Relaxed structures: amorphous Co71B15Hf14

A learned potential made each cell by melting and quenching, and DFT then relaxed it at 0 K.

A cell of the glass, with its volume free (15 B, 71 Co and 14 Hf atoms), relaxed in r2SCAN:
100
Lattice="10.4302 0 0 0 10.4302 0 0 0 10.4302" pbc="T T T"
Co 4.695 4.952 0.043
Co 4.661 7.48 0.062
Co 2.551 8.758 0.138
Co 9.823 5.103 0.365
Co 6.213 2.919 0.516
Co 4.663 10.038 0.521
Co 9.597 0.76 0.559
Co 6.821 0.556 0.686
B 8.135 2.292 0.849
B 1.11 10.255 0.855
Co 1.369 1.827 0.974
Co 9.472 7.341 1.09
Co 2.933 6.341 1.369
Co 6.436 8.426 1.397
Co 3.855 2.279 1.467
B 0.944 5.942 1.459
B 9.885 9.371 1.453
Co 7.992 4.273 1.711
B 5.885 4.446 1.705
Co 5.274 6.33 2.028
Co 2.81 0.16 2.124
Co 1.403 4.119 2.154
Co 4.055 8.422 2.192
Co 8.184 10.026 2.355
Hf 9.804 2.674 2.521
Co 7.693 6.489 2.546
Hf 1.417 8.21 2.493
B 5.547 2.857 2.633
Co 7.318 2.027 2.731
Co 0.313 0.166 2.81
Co 10.008 5.729 2.847
Hf 5.522 0.216 2.942
Hf 3.75 4.402 3.083
B 1.661 5.867 3.114
B 7.299 8.337 3.195
Co 1.902 2.212 3.325
Co 9.319 8.178 3.483
Co 6.549 4.625 3.619
B 8.548 4.818 3.898
Co 5.561 7.504 3.927
Co 3.222 6.784 4.096
Co 3.897 1.815 4.228
Co 2.105 0.035 4.395
Co 9.045 0.221 4.489
B 0.419 9.201 4.484
Co 4.011 9.17 4.538
B 9.417 6.305 4.649
B 7.19 1.081 4.74
Co 7.031 9.428 4.742
Co 8.529 2.626 4.811
Co 5.913 2.753 4.753
Hf 0.544 4.322 4.893
Co 0.806 7.148 4.937
Co 0.312 1.713 4.965
Co 7.479 6.667 4.964
B 2.096 8.682 5.334
Co 3.072 3.834 5.53
Co 5.389 0.547 5.77
Hf 5.146 5.36 5.796
Co 7.912 4.446 5.942
Co 2.273 1.634 6.1
Hf 9.017 8.38 6.112
Co 0.639 10.038 6.25
Co 3.332 7.379 6.45
Co 1.996 5.553 6.637
Hf 5.599 8.467 6.627
Co 9.21 0.961 6.67
Co 7.05 2.183 6.706
Co 9.71 5.905 6.658
Co 4.462 2.494 6.83
Co 3.159 10.03 6.776
Co 9.852 3.096 7.138
Co 7.256 10.233 7.171
Co 7.367 6.207 7.405
Co 1.952 3.184 7.761
Hf 1.226 8.021 7.779
B 3.251 1.374 8.038
Co 3.743 4.712 7.968
Co 5.254 0.712 8.304
Co 7.613 8.198 8.336
Co 9.46 9.62 8.309
Hf 6.216 3.865 8.4
Co 0.614 5.122 8.449
Co 5.279 6.545 8.355
Co 8.726 4.562 8.519
Hf 0.891 0.884 8.691
Co 3.842 8.91 8.654
Hf 8.113 1.461 9.007
Co 9.446 6.964 8.952
Co 3.042 6.589 9.086
Co 4.173 2.665 9.399
Co 6.077 9.19 9.426
Co 10.173 2.963 9.889
Co 3.02 0.781 10.03
Co 0.214 8.935 10.107
B 8.068 3.724 10.196
Co 1.07 6.818 10.178
Hf 2.205 4.122 10.255
Hf 7.223 6.198 10.341
Co 8.281 9.138 10.422

A cell of the glass, with its volume free (15 B, 71 Co and 14 Hf atoms), relaxed in r2SCAN:
100
Lattice="10.4582 0 0 0 10.4582 0 0 0 10.4582" pbc="T T T"
Co 2.778 3.789 0.074
Co 0.641 10.328 0.108
Co 7.955 7.076 0.211
B 4.01 1.908 0.333
Hf 10.183 2.723 0.402
Co 6.074 0.916 0.517
Co 4.264 5.584 0.621
Co 9.643 5.318 0.686
Co 2.252 8.335 0.838
Co 3.124 0.122 0.882
Co 6.754 5.096 1.022
Co 5.883 7.314 1.085
Co 7.639 2.971 1.193
Co 8.959 0.635 1.36
Co 4.98 3.353 1.461
Co 7.511 9.077 1.475
Co 4.983 9.451 1.483
Hf 10.35 7.644 1.615
B 4.016 7.51 1.665
B 4.591 1.282 1.896
B 3.118 4.469 1.983
Co 1.034 4.591 1.959
Hf 2.27 2.183 2.169
Co 2.462 6.391 2.341
Co 1.151 10.12 2.284
Co 7.79 6.501 2.616
Co 9.166 4.498 2.696
B 8.839 2.473 2.753
Hf 6.816 0.993 3.032
Co 3.016 8.582 3.099
Co 9.26 9.467 3.059
Hf 4.843 5.566 3.248
Co 6.979 3.924 3.413
Co 3.856 0.237 3.455
Co 10.266 1.128 3.48
Co 4.601 2.646 3.615
Hf 5.795 8.442 3.703
Co 0.256 3.38 3.949
Co 2.537 4.205 4.014
Hf 0.741 6.185 4.413
B 7.772 9.527 4.415
Co 8.899 7.672 4.469
Co 2.347 1.6 4.603
Co 8.467 2.305 4.788
B 6.368 2.517 4.826
Co 6.762 6.19 4.799
Hf 1.263 9.561 4.822
Co 8.879 5.113 4.939
Co 2.958 7.323 5.121
B 3.656 3.017 5.347
B 7.354 3.911 5.425
Co 3.983 9.503 5.442
Co 4.845 1.316 5.546
Co 5.382 4.215 5.474
Co 9.3 10.242 5.452
Co 6.932 0.38 5.78
Co 0.299 1.723 5.826
B 2.071 3.106 6.012
Co 7.173 8.49 6.013
Co 0.634 4.363 6.199
Co 3.231 4.937 6.204
B 7.983 6.708 6.243
Co 9.064 3.512 6.744
Hf 5.126 6.98 6.664
Co 6.665 2.607 6.896
Hf 9.9 8.157 6.894
Hf 2.737 0.902 7.068
Co 8.709 1.259 7.064
Co 7.133 5.048 7.117
Co 2.527 8.669 7.12
Co 9.474 5.746 7.239
Co 4.177 3.017 7.343
Co 5.319 9.676 7.388
B 5.232 1.306 7.548
B 5.218 4.698 7.485
Hf 1.758 6.316 7.632
Co 0.433 10.324 7.676
Co 7.992 9.607 7.851
Co 0.286 2.243 8.128
Co 2.104 3.64 8.23
Co 7.701 7.26 8.22
Co 6.835 0.896 8.658
Co 8.345 2.911 8.808
Co 3.796 5.209 8.758
Co 0.024 4.458 8.897
Co 4.443 0.618 9.245
Co 2.402 9.927 9.165
Co 9.34 0.721 9.267
Co 5.939 6.107 9.308
Co 9.871 6.697 9.286
Co 0.991 8.245 9.289
Co 8.1 5.023 9.414
Hf 5.756 3.235 9.468
Hf 4.009 8.007 9.515
Co 6.438 8.903 9.597
Co 2.162 1.735 9.713
Co 9.143 8.888 9.83
B 7.853 1.643 10.286
Co 1.714 5.979 10.33
B 7.727 10.327 10.265

A cell of the glass, with its volume free (15 B, 71 Co and 14 Hf atoms), relaxed in r2SCAN:
100
Lattice="10.4331 0 0 0 10.4331 0 0 0 10.4331" pbc="T T T"
Co 7.963 6.529 0.224
Co 2.58 10.411 0.194
Co 10.41 0.228 0.378
B 0.972 8.983 0.473
Co 7.483 4.211 0.614
Co 1.839 5.527 0.603
B 3.639 6.294 0.573
Co 8.665 8.782 0.643
Co 5.491 5.664 0.882
Co 3.608 3.942 1.032
Co 2.452 7.907 1.147
Hf 1.548 2.259 1.177
Co 4.288 1.637 1.342
Hf 9.893 4.741 1.259
Co 9.225 2.155 1.351
Co 6.829 2.027 1.464
Co 6.481 7.828 1.455
Co 6.509 10.177 1.545
Co 4.288 9.565 1.644
B 8.833 0.081 1.745
B 4.491 7.407 1.8
B 1.722 9.847 1.868
B 1.737 4.464 2.323
Co 9.05 7.141 2.395
Co 0.142 8.819 2.354
Co 7.405 5.69 2.454
Co 0.916 6.532 2.516
Co 3.341 5.772 2.586
Co 0.07 0.723 2.864
Hf 5.442 3.953 2.935
Co 2.694 0.64 2.955
Co 7.974 9.084 3.045
Co 8.211 3.449 3.093
Co 7.935 1.053 3.35
Co 0.276 3.302 3.274
Co 2.851 3.088 3.394
Co 5.465 6.536 3.526
Co 5.643 8.809 3.53
Hf 2.986 8.252 3.644
Hf 5.092 1.006 3.733
Co 9.357 5.344 3.965
B 1.339 1.672 4.152
B 7.249 5.037 4.32
Co 1.535 5.208 4.327
Co 9.431 9.812 4.625
Co 1.309 9.905 4.671
Co 9.671 1.801 4.811
Hf 0.154 7.448 4.887
Co 3.702 5.802 5.019
Hf 7.569 7.438 5.146
Co 6.802 10.132 5.085
B 9.638 3.758 5.181
Co 2.964 1.376 5.398
Hf 7.22 2.786 5.419
Co 4.055 3.435 5.364
Co 1.241 3.21 5.557
Co 4.154 9.843 5.56
Co 5.087 7.749 5.746
Co 5.881 5.329 5.819
Co 8.177 5.152 6.227
Co 8.506 0.51 6.415
Co 0.062 5.206 6.369
Hf 0.874 0.921 6.803
Hf 2.363 8.438 6.799
Co 2.329 5.2 6.874
B 9.214 6.857 6.916
Co 9.804 8.969 6.961
Hf 5.005 1.349 7.106
Co 9.353 2.838 7.105
Co 6.791 9.176 7.131
Co 4.719 4.153 7.435
Co 4.123 6.553 7.425
Co 2.712 2.872 7.504
B 0.798 3.596 7.461
Co 6.931 3.659 7.785
Co 0.496 7.006 7.951
Co 4.768 8.81 7.975
Co 3.024 0.272 8.153
Co 7.271 1.265 8.178
B 8.235 9.733 8.364
Co 9.649 0.694 8.627
Hf 6.311 6.233 8.62
Co 8.523 7.675 8.599
Hf 9.179 5.05 8.682
Co 1.124 9.331 8.925
Co 1.302 4.835 9.019
Co 0.34 2.715 9.249
Co 2.485 7.071 9.176
B 1.395 0.975 9.288
Co 3.784 5.069 9.347
B 3.193 9.038 9.264
B 9.663 9.144 9.273
Co 3.19 2.21 9.592
Co 8.447 2.687 9.586
Co 6.686 8.953 9.627
Co 4.945 0.165 9.845
Hf 5.575 3.064 9.875
Co 4.625 7.883 10.178
Co 7.864 0.532 10.315
Co 0.089 7.249 10.352

A cell of the glass, with its volume free (15 B, 71 Co and 14 Hf atoms), relaxed in r2SCAN:
100
Lattice="10.4585 0 0 0 10.4585 0 0 0 10.4585" pbc="T T T"
Hf 4.978 3.809 0.06
Co 6.971 7.819 0.059
B 8.892 8.562 0.099
Hf 9.58 0.573 0.309
Co 1.16 2.118 0.336
Co 7.009 1.881 0.544
Hf 1.829 6.921 0.5
Co 4.438 7.468 0.663
Co 5.912 10.161 0.712
B 9.454 5.022 0.806
Co 2.435 4.397 0.851
B 3.09 2.488 0.983
Co 1.553 9.919 1.018
B 3.911 5.624 1.278
Co 5.94 5.81 1.362
Co 10.329 8.427 1.54
Co 3.83 9.5 1.611
Co 4.74 1.549 1.735
Co 7.76 4.157 1.653
Co 8.068 9.466 1.834
Co 10.235 3.572 1.889
B 1.719 2.895 2.056
Hf 8.211 6.807 2.14
B 0.418 1.68 2.344
Co 0.188 6.042 2.344
Co 5.903 8.369 2.258
Co 2.447 1.032 2.504
Co 8.485 1.871 2.451
B 1.474 4.494 2.744
Co 6.496 0.559 2.801
Co 3.528 3.556 2.802
Co 2.773 5.978 2.827
B 4.67 5.303 2.863
Co 10.431 10.316 2.926
Hf 6.039 3.243 3.223
Hf 1.831 8.473 3.468
Co 6.459 5.772 3.738
Co 9.478 8.224 3.788
Co 4.283 10.124 3.795
Co 4.463 7.394 3.881
Co 1.285 2.89 3.963
B 1.455 0.6 4.206
Hf 8.865 4.312 4.153
Co 8.319 10.38 4.176
Co 9.828 1.748 4.296
Co 6.955 8.506 4.265
Co 1.159 5.237 4.545
B 10.15 6.514 4.466
B 6.162 0.114 4.677
B 2.663 6.457 4.802
Hf 3.485 2.122 4.935
Co 4.127 4.959 4.875
Co 7.23 1.878 4.971
Co 8.192 6.808 5.288
Hf 10.356 9.69 5.645
Co 5.847 6.712 5.727
Co 5.073 8.984 5.71
Co 2.687 9.94 5.659
Co 6.261 4.084 5.8
Co 1.066 7.349 5.864
Co 1.165 1.529 5.962
Co 0.077 3.524 5.976
Co 5.194 0.923 6.221
Co 3.485 7.426 6.323
Co 9.045 1.494 6.41
Co 9.929 5.688 6.441
Co 8.345 3.648 6.771
Hf 7.311 10.054 6.803
B 6.707 2.193 6.906
Hf 2.284 4.683 6.953
B 1.456 0.158 7.293
Co 4.609 3.196 7.314
Co 7.335 5.801 7.341
Co 4.869 5.454 7.412
Co 3.019 1.461 7.536
Co 1.585 8.679 7.715
Co 3.865 9.653 7.683
Co 6.089 7.944 7.753
Hf 8.889 7.714 8.132
Co 9.857 10.344 8.087
Hf 0.245 2.445 8.318
Co 0.95 6.48 8.437
Co 6.761 3.73 8.538
Co 9.317 4.962 8.515
Co 8.074 1.689 8.597
Co 3.385 6.873 8.626
Hf 5.503 1.174 8.87
Co 1.539 0.326 9.209
Co 2.787 3.08 9.21
B 2.546 5.084 9.384
Co 5.653 6.24 9.363
Co 5.099 8.941 9.473
Co 7.577 9.877 9.463
Co 0.319 8.777 9.701
Co 2.838 8.911 9.809
Co 0.586 4.515 9.929
Co 7.631 5.364 10.097
Co 8.98 3.166 10.265
Co 9.683 6.681 10.317
Co 3.424 0.787 10.383
